Relaxed crystal structures

Ca3Mg7Ag4 (C2/m), relaxed in r2SCAN:
{"group": "C2/m", "cell": {"a": 16.84, "b": 4.49, "c": 10.633, "beta": 124.38}, "sites": [["Ca", "2a", 0, 0, 0], ["Ca", "4i", 0.3081, 0, 0.2968], ["Mg", "2c", 0, 0, 0.5], ["Mg", "4i", 0.1651, 0, 0.4283], ["Mg", "4i", 0.3183, 0, 0.9827], ["Mg", "4i", 0.4887, 0, 0.7031], ["Ag", "4i", 0.1119, 0, 0.8237], ["Ag", "4i", 0.3364, 0, 0.735]]}

Mg3AgAu6 (P21/m), relaxed in r2SCAN:
{"group": "P2_1/m", "cell": {"a": 7.705, "b": 4.764, "c": 10.16, "beta": 111.44}, "sites": [["Mg", "2e", 0.0738, 0.25, 0.2241], ["Mg", "2e", 0.2912, 0.25, 0.0169], ["Mg", "2e", 0.6769, 0.25, 0.6198], ["Ag", "2e", 0.8842, 0.25, 0.428], ["Au", "2e", 0.0841, 0.25, 0.7239], ["Au", "2e", 0.2878, 0.25, 0.5215], ["Au", "2e", 0.4687, 0.25, 0.3187], ["Au", "2e", 0.4981, 0.25, 0.8293], ["Au", "2e", 0.6883, 0.25, 0.1304], ["Au", "2e", 0.8958, 0.25, 0.9257]]}

MgAgAl (Amm2), relaxed in r2SCAN:
{"group": "Amm2", "cell": {"a": 8.755, "b": 5.424, "c": 9.155}, "sites": [["Mg", "4c", 0.1839, 0, 0], ["Mg", "4c", 0.3086, 0, 0.332], ["Ag", "4c", 0.26, 0, 0.6583], ["Ag", "4d", 0, 0.247, 0.2644], ["Al", "2a", 0, 0, 0.509], ["Al", "2b", 0.5, 0, 0.8346], ["Al", "4e", 0.5, 0.2428, 0.0801]]}

Li2MgAg (F-43m), relaxed in r2SCAN:
{"group": "F-43m", "cell": {"a": 6.549}, "sites": [["Li", "4a", 0, 0, 0], ["Li", "4c", 0.25, 0.25, 0.25], ["Mg", "4b", 0.5, 0.5, 0.5], ["Ag", "4d", 0.75, 0.75, 0.75]]}

NdMg2Ag (Fm-3m), relaxed in r2SCAN:
{"group": "Fm-3m", "cell": {"a": 7.13}, "sites": [["Nd", "4a", 0, 0, 0], ["Mg", "8c", 0.25, 0.25, 0.25], ["Ag", "4b", 0.5, 0.5, 0.5]]}

NdMg3 (Fm-3m), relaxed in r2SCAN:
{"group": "Fm-3m", "cell": {"a": 7.395}, "sites": [["Nd", "4a", 0, 0, 0], ["Mg", "8c", 0.25, 0.25, 0.25], ["Mg", "4b", 0.5, 0.5, 0.5]]}

DyMgAg (P-62m), relaxed in r2SCAN:
{"group": "P-62m", "cell": {"a": 7.616, "c": 4.155}, "sites": [["Dy", "3f", 0.4146, 0, 0], ["Mg", "3g", 0.7559, 0, 0.5], ["Ag", "1a", 0, 0, 0], ["Ag", "2d", "1/3", "2/3", 0.5]]}
